Relaxed structures: TiPt2Al

In TiPt2Al, every Pt atom was replaced by Co, Ni, Pd or Ag. Each began in the structure of TiPt2Al, and the atoms and the lattice relaxed within its symmetry.

TiPt2Al (Fm-3m), unstable to distortion according to a learned potential, relaxed in TM (VASP):
{"group": "Fm-3m", "cell": {"a": 6.22}, "sites": [["Al", "4b", 0, 0, 0.5], ["Pt", "8c", 0.25, 0.25, 0.25], ["Ti", "4a", 0, 0, 0]]}

TiPt2Al (Fm-3m), unstable to distortion according to a learned potential, relaxed in HSEsol (our DFT code):
{"group": "Fm-3m", "cell": {"a": 6.192}, "sites": [["Al", "4b", 0, 0, 0.5], ["Pt", "8c", 0.25, 0.25, 0.25], ["Ti", "4a", 0, 0, 0]]}

TiPt2Al (Fm-3m), unstable to distortion according to a learned potential, relaxed in LDA (SIESTA):
{"group": "Fm-3m", "cell": {"a": 6.168}, "sites": [["Al", "4b", 0, 0, 0.5], ["Pt", "8c", 0.25, 0.25, 0.25], ["Ti", "4a", 0, 0, 0]]}

TiNi2Al (Fm-3m), relaxed in TM (VASP):
{"group": "Fm-3m", "cell": {"a": 5.838}, "sites": [["Al", "4b", 0, 0, 0.5], ["Ni", "8c", 0.25, 0.25, 0.25], ["Ti", "4a", 0, 0, 0]]}

TiNi2Al (Fm-3m), relaxed in HSEsol (our DFT code):
{"group": "Fm-3m", "cell": {"a": 5.794}, "sites": [["Al", "4b", 0, 0, 0.5], ["Ni", "8c", 0.25, 0.25, 0.25], ["Ti", "4a", 0, 0, 0]]}

TiPd2Al (Fm-3m), relaxed in r2SCAN (our DFT code):
{"group": "Fm-3m", "cell": {"a": 6.211}, "sites": [["Al", "4b", 0, 0, 0.5], ["Pd", "8c", 0.25, 0.25, 0.25], ["Ti", "4a", 0, 0, 0]]}

TiPd2Al (Fm-3m), relaxed in TM (VASP):
{"group": "Fm-3m", "cell": {"a": 6.195}, "sites": [["Al", "4b", 0, 0, 0.5], ["Pd", "8c", 0.25, 0.25, 0.25], ["Ti", "4a", 0, 0, 0]]}

TiPd2Al (Fm-3m), relaxed in HSE06 (our DFT code):
{"group": "Fm-3m", "cell": {"a": 6.206}, "sites": [["Al", "4b", 0, 0, 0.5], ["Pd", "8c", 0.25, 0.25, 0.25], ["Ti", "4a", 0, 0, 0]]}

TiPd2Al (Fm-3m), relaxed in HSEsol (our DFT code):
{"group": "Fm-3m", "cell": {"a": 6.158}, "sites": [["Al", "4b", 0, 0, 0.5], ["Pd", "8c", 0.25, 0.25, 0.25], ["Ti", "4a", 0, 0, 0]]}

TiAg2Al (Fm-3m), relaxed in TM (VASP):
{"group": "Fm-3m", "cell": {"a": 6.38}, "sites": [["Ag", "8c", 0.25, 0.25, 0.25], ["Al", "4b", 0, 0, 0.5], ["Ti", "4a", 0, 0, 0]]}

TiAg2Al (Fm-3m), relaxed in HSEsol (our DFT code):
{"group": "Fm-3m", "cell": {"a": 6.353}, "sites": [["Ag", "8c", 0.25, 0.25, 0.25], ["Al", "4b", 0, 0, 0.5], ["Ti", "4a", 0, 0, 0]]}

TiCo2Al (Fm-3m), held on the lattice of TiPt2Al, spin-polarized, relaxed in r2SCAN (our DFT code) (doubtful):
{"group": "Fm-3m", "cell": {"a": 6.241}, "sites": [["Al", "4b", 0, 0, 0.5], ["Co", "8c", 0.25, 0.25, 0.25], ["Ti", "4a", 0, 0, 0]]}

TiCo2Al (Fm-3m), held on the lattice of TiPt2Al, spin-polarized, relaxed in PBEsol (our DFT code):
{"group": "Fm-3m", "cell": {"a": 6.214}, "sites": [["Al", "4b", 0, 0, 0.5], ["Co", "8c", 0.25, 0.25, 0.25], ["Ti", "4a", 0, 0, 0]]}

TiCo2Al (Fm-3m), held on the lattice of TiPt2Al, spin-polarized, relaxed in TM (VASP):
{"group": "Fm-3m", "cell": {"a": 6.22}, "sites": [["Al", "4b", 0, 0, 0.5], ["Co", "8c", 0.25, 0.25, 0.25], ["Ti", "4a", 0, 0, 0]]}
